Relaxed surfaces of Mg3Al (P63/mmc)

Miller indices refer to the conventional cell with roughly a = 6.2 Å, c = 5.0 Å. A slab's termination, or an adsorbate's site, needn't be the most stable one. Unless it was free, the lattice is the bulk crystal's, which may come from another functional.

A (0001) slab (6 Al and 18 Mg atoms), relaxed in r2SCAN:
24
Lattice="6.1553 0 0 -3.0776 5.3306 0 0 0 26.8778" pbc="T T F"
Mg 0 1.8 7.174
Mg -1.518 4.43 7.174
Mg 1.518 4.43 7.174
Al 3.078 1.777 7.288
Mg 1.561 0.901 9.71
Mg 4.595 0.901 9.71
Mg 3.078 3.529 9.71
Al 0 3.554 9.708
Mg 0 1.804 12.191
Al 3.078 1.777 12.187
Mg -1.516 4.429 12.191
Mg 1.516 4.429 12.191
Mg 1.562 0.902 14.687
Mg 4.593 0.902 14.687
Mg 3.078 3.527 14.687
Al 0 3.554 14.691
Mg 0 1.802 17.168
Al 3.078 1.777 17.17
Mg -1.517 4.43 17.168
Mg 1.517 4.43 17.168
Al 0 3.554 19.59
Mg 1.559 0.9 19.704
Mg 4.596 0.9 19.704
Mg 3.078 3.53 19.704

A (10-10) slab (6 Al and 18 Mg atoms), relaxed in r2SCAN:
24
Lattice="5.0231 0 0 0 6.1553 0 0 0 28.504" pbc="T T F"
Mg 3.767 1.548 7.173
Mg 3.767 4.607 7.173
Mg 1.256 0 7.961
Al 1.256 3.078 7.971
Al 3.767 0 9.849
Mg 3.767 3.078 9.793
Mg 1.256 1.508 10.631
Mg 1.256 4.647 10.631
Mg 3.767 1.506 12.494
Mg 3.767 4.649 12.494
Al 1.256 0 13.365
Mg 1.256 3.078 13.373
Mg 3.767 0 15.131
Al 3.767 3.078 15.139
Mg 1.256 1.571 16.01
Mg 1.256 4.584 16.01
Mg 3.767 1.569 17.873
Mg 3.767 4.586 17.873
Mg 1.256 0 18.711
Al 1.256 3.078 18.655
Al 3.767 0 20.533
Mg 3.767 3.078 20.543
Mg 1.256 1.529 21.331
Mg 1.256 4.626 21.331

A (20-21) slab (10 Al and 30 Mg atoms), relaxed in r2SCAN:
40
Lattice="6.1553 0 0 3.0776 11.3729 0 0 0 24.1574" pbc="T T F"
Mg 6.155 4.535 7.041
Mg 4.61 10.475 7.133
Mg 7.701 10.475 7.133
Al 3.078 4.813 7.279
Mg 3.078 1.845 7.365
Mg 4.626 7.268 7.517
Mg 7.684 7.268 7.517
Al 6.155 1.599 7.65
Al 3.078 9.177 9.418
Mg 1.517 3.489 9.499
Mg 4.638 3.489 9.499
Mg 6.155 9.108 9.491
Mg 1.53 0.412 9.92
Mg 4.625 0.412 9.92
Mg 3.078 6.148 9.917
Al 6.155 6.082 9.921
Mg 3.078 2.206 11.923
Al 6.155 2.224 11.909
Mg 4.649 7.908 11.857
Mg 7.662 7.908 11.857
Mg 3.078 10.545 12.234
Al 6.155 10.528 12.248
Mg 1.506 4.844 12.301
Mg 4.649 4.844 12.301
Mg 1.547 0.967 14.237
Mg 4.608 0.967 14.237
Mg 3.078 6.603 14.24
Al 6.155 6.67 14.236
Al 3.078 3.574 14.739
Mg 6.155 3.644 14.666
Mg 4.638 9.263 14.659
Mg 7.673 9.263 14.659
Al 6.155 11.153 16.507
Mg 1.529 5.484 16.641
Mg 4.626 5.484 16.641
Mg 3.078 10.907 16.793
Al 3.078 7.939 16.879
Mg 1.545 2.277 17.024
Mg 4.61 2.277 17.024
Mg 6.155 8.217 17.117

A (30-31) slab (14 Al and 42 Mg atoms), relaxed in r2SCAN:
56
Lattice="6.1553 0 0 3.0776 15.9844 0 0 0 25.2085" pbc="T T F"
Mg 6.155 0.394 7.083
Al 3.078 0.701 7.317
Mg 1.527 3.124 7.312
Mg 4.628 3.124 7.312
Mg 6.155 13.8 7.781
Mg 4.609 11.06 7.911
Mg 7.702 11.06 7.911
Al 3.078 13.602 8.08
Mg 1.548 7.966 8.724
Mg 4.607 7.966 8.724
Al 3.078 5.325 8.781
Mg 6.155 5.293 8.79
Mg 4.586 15.716 9.685
Mg 7.724 15.716 9.685
Al 6.155 2.328 9.82
Mg 3.078 2.372 9.796
Mg 6.155 10.049 10.433
Al 3.078 10.073 10.369
Mg 4.605 12.743 10.504
Mg 7.706 12.743 10.504
Mg 3.078 7.116 11.249
Mg 1.51 4.451 11.339
Mg 4.645 4.451 11.339
Al 6.155 7.091 11.299
Al 3.078 14.796 12.234
Mg 6.155 14.8 12.248
Mg 1.509 1.46 12.299
Mg 4.646 1.46 12.299
Mg 4.646 9.192 12.909
Mg 7.664 9.192 12.909
Mg 3.078 11.836 12.961
Al 6.155 11.84 12.974
Al 6.155 3.56 13.909
Mg 1.51 6.2 13.87
Mg 4.645 6.2 13.87
Mg 3.078 3.536 13.959
Mg 4.628 13.893 14.705
Mg 7.682 13.893 14.705
Al 3.078 0.578 14.84
Mg 6.155 0.603 14.775
Mg 3.078 8.279 15.412
Al 6.155 8.323 15.388
Mg 4.647 10.92 15.523
Mg 7.664 10.92 15.523
Al 3.078 5.326 16.427
Mg 6.155 5.358 16.418
Mg 1.548 2.686 16.484
Mg 4.607 2.686 16.484
Al 6.155 13.034 17.128
Mg 4.624 15.576 17.297
Mg 7.686 15.576 17.297
Mg 3.078 12.836 17.428
Mg 1.527 7.527 17.896
Mg 4.628 7.527 17.896
Al 3.078 9.95 17.892
Mg 6.155 10.258 18.126
